Relaxed structures: Fd-3m TiW(110) [bcc (110)] on F-43m GaN(110)

1 cell of TiW(110) on 2 of GaN(110), with [1-10] along [001]; the film is strained by +0.3% and +0.3% in the plane and −0.3% along its normal. The learned potential PET-MAD placed the film on the substrate, for up to three pairs of terminations. DFT then relaxed up to 6 Å on each side of the interface, with the rest of the substrate held and the rest of the film rigid, and the same atoms of each slab alone.

The interface (24 Ga, 24 N, 12 Ti and 12 W atoms), relaxed in r2SCAN+rVV10:
72
Lattice="0 4.4965 0 -6.359 0 0 0 0 44.8" pbc="T T F"
N -6.356 3.362 7.149
N -3.177 3.362 7.149
Ga -4.767 2.466 7.377
Ga -1.588 2.466 7.377
Ga -6.357 0.015 8.707
Ga -3.178 0.015 8.707
N -4.768 1.116 8.747
N -1.588 1.116 8.747
N -6.358 3.382 10.332
N -3.179 3.382 10.332
Ga -4.768 2.258 10.359
Ga -1.589 2.258 10.359
Ga -3.179 0 11.925
Ga 0 0 11.925
N -4.769 1.124 11.925
N -1.59 1.124 11.925
Ga -4.769 2.248 13.514
Ga -1.59 2.248 13.514
N -3.179 3.372 13.514
N 0 3.372 13.514
Ga -3.179 0 15.104
Ga 0 0 15.104
N -4.769 1.124 15.104
N -1.59 1.124 15.104
Ga -4.769 2.248 16.694
Ga -1.59 2.248 16.694
N -3.179 3.372 16.694
N 0 3.372 16.694
Ga -3.179 0 18.284
Ga 0 0 18.284
N -4.769 1.124 18.284
N -1.59 1.124 18.284
Ga -4.77 2.245 19.881
Ga -1.59 2.246 19.878
N -3.18 3.364 19.854
N 0 3.366 19.858
Ga -3.183 0.001 21.425
Ga -6.358 4.496 21.433
N -4.771 1.12 21.482
N -1.59 1.115 21.473
N -3.181 3.346 22.962
N -0.001 3.346 22.98
Ga -4.766 2.221 23.111
Ga -1.594 2.228 23.084
Ga -3.182 4.337 24.595
Ga -0.004 4.343 24.614
N -4.756 1.201 24.806
N -1.615 1.261 24.79
Ti -0.005 2.188 26.311
W -3.148 2.291 26.441
Ti -4.751 0.006 26.62
W -1.591 4.472 26.646
Ti -1.6 2.236 28.669
W -4.767 2.26 28.675
Ti -3.171 4.487 28.778
W -0.003 4.489 28.752
Ti -4.768 0 30.923
Ti -6.353 2.245 30.937
W -3.181 2.246 30.941
W -1.584 4.49 30.958
W -6.35 0.001 33.173
Ti -3.17 0.001 33.173
W -4.76 2.249 33.173
Ti -1.581 2.249 33.173
Ti -4.759 0.001 35.388
W -1.589 0 35.429
Ti -6.352 2.248 35.388
W -3.162 2.249 35.428
W -4.77 2.243 37.482
W -6.345 4.494 37.485
Ti -1.56 2.246 37.663
Ti -3.191 4.493 37.66

The strained slab of Fd-3m TiW(110) [bcc (110)] alone (12 Ti and 12 W atoms), relaxed in r2SCAN+rVV10:
24
Lattice="0 4.4965 0 -6.359 0 0 0 0 25.6" pbc="T T F"
Ti -0.047 2.216 7.215
Ti -4.7 4.465 7.215
W -3.124 2.216 7.417
W -1.623 4.465 7.417
W -4.762 2.217 9.454
Ti -1.579 2.217 9.501
W -6.344 4.465 9.454
Ti -3.168 4.465 9.501
Ti -6.335 2.217 11.687
W -3.183 2.217 11.714
Ti -4.771 4.465 11.686
W -1.565 4.465 11.714
W -4.758 2.217 13.915
Ti -1.579 2.217 13.915
W -6.348 4.465 13.915
Ti -3.168 4.465 13.915
Ti -6.35 2.216 16.13
Ti -4.757 4.465 16.13
W -3.16 2.217 16.171
W -1.587 4.464 16.171
W -4.768 2.21 18.224
W -6.343 4.462 18.227
Ti -1.558 2.213 18.405
Ti -3.189 4.46 18.402
